Relaxed crystal structures

Ho6Tl2C (Fm-3m), relaxed in r2SCAN:
{"group": "Fm-3m", "cell": {"a": 9.685}, "sites": [["Ho", "24e", 0.2452, 0, 0], ["Tl", "8c", 0.25, 0.25, 0.25], ["C", "4a", 0, 0, 0]]}

Ta2Co6B (Fm-3m), relaxed in r2SCAN:
{"group": "Fm-3m", "cell": {"a": 7.369}, "sites": [["Ta", "8c", 0.25, 0.25, 0.25], ["Co", "24e", 0.2597, 0, 0], ["B", "4a", 0, 0, 0]]}

Ta2Co6B (Fm-3m), relaxed in revTPSS:
{"group": "Fm-3m", "cell": {"a": 7.325}, "sites": [["Ta", "8c", 0.25, 0.25, 0.25], ["Co", "24e", 0.2604, 0, 0], ["B", "4a", 0, 0, 0]]}

Ba6Sr2Ni (Fm-3m), relaxed in r2SCAN:
{"group": "Fm-3m", "cell": {"a": 12.731}, "sites": [["Ba", "24e", 0.2422, 0, 0], ["Sr", "8c", 0.25, 0.25, 0.25], ["Ni", "4a", 0, 0, 0]]}

Pa2Os6B (Fm-3m), relaxed in r2SCAN:
{"group": "Fm-3m", "cell": {"a": 8.245}, "sites": [["Pa", "8c", 0.25, 0.25, 0.25], ["Os", "24e", 0.2571, 0, 0], ["B", "4a", 0, 0, 0]]}

Zr2Co6C (Fm-3m), relaxed in r2SCAN:
{"group": "Fm-3m", "cell": {"a": 7.474}, "sites": [["Zr", "8c", 0.25, 0.25, 0.25], ["Co", "24e", 0.2542, 0, 0], ["C", "4a", 0, 0, 0]]}

Sr8Ni (Fm-3m), relaxed in r2SCAN:
{"group": "Fm-3m", "cell": {"a": 12.162}, "sites": [["Sr", "24e", 0.243, 0, 0], ["Sr", "8c", 0.25, 0.25, 0.25], ["Ni", "4a", 0, 0, 0]]}

Sr (Fm-3m), relaxed in r2SCAN:
{"group": "Fm-3m", "cell": {"a": 6.098}, "sites": [["Sr", "4a", 0, 0, 0]]}

Ca8Ni (Fm-3m), relaxed in r2SCAN:
{"group": "Fm-3m", "cell": {"a": 11.167}, "sites": [["Ca", "24e", 0.2462, 0, 0], ["Ca", "8c", 0.25, 0.25, 0.25], ["Ni", "4a", 0, 0, 0]]}
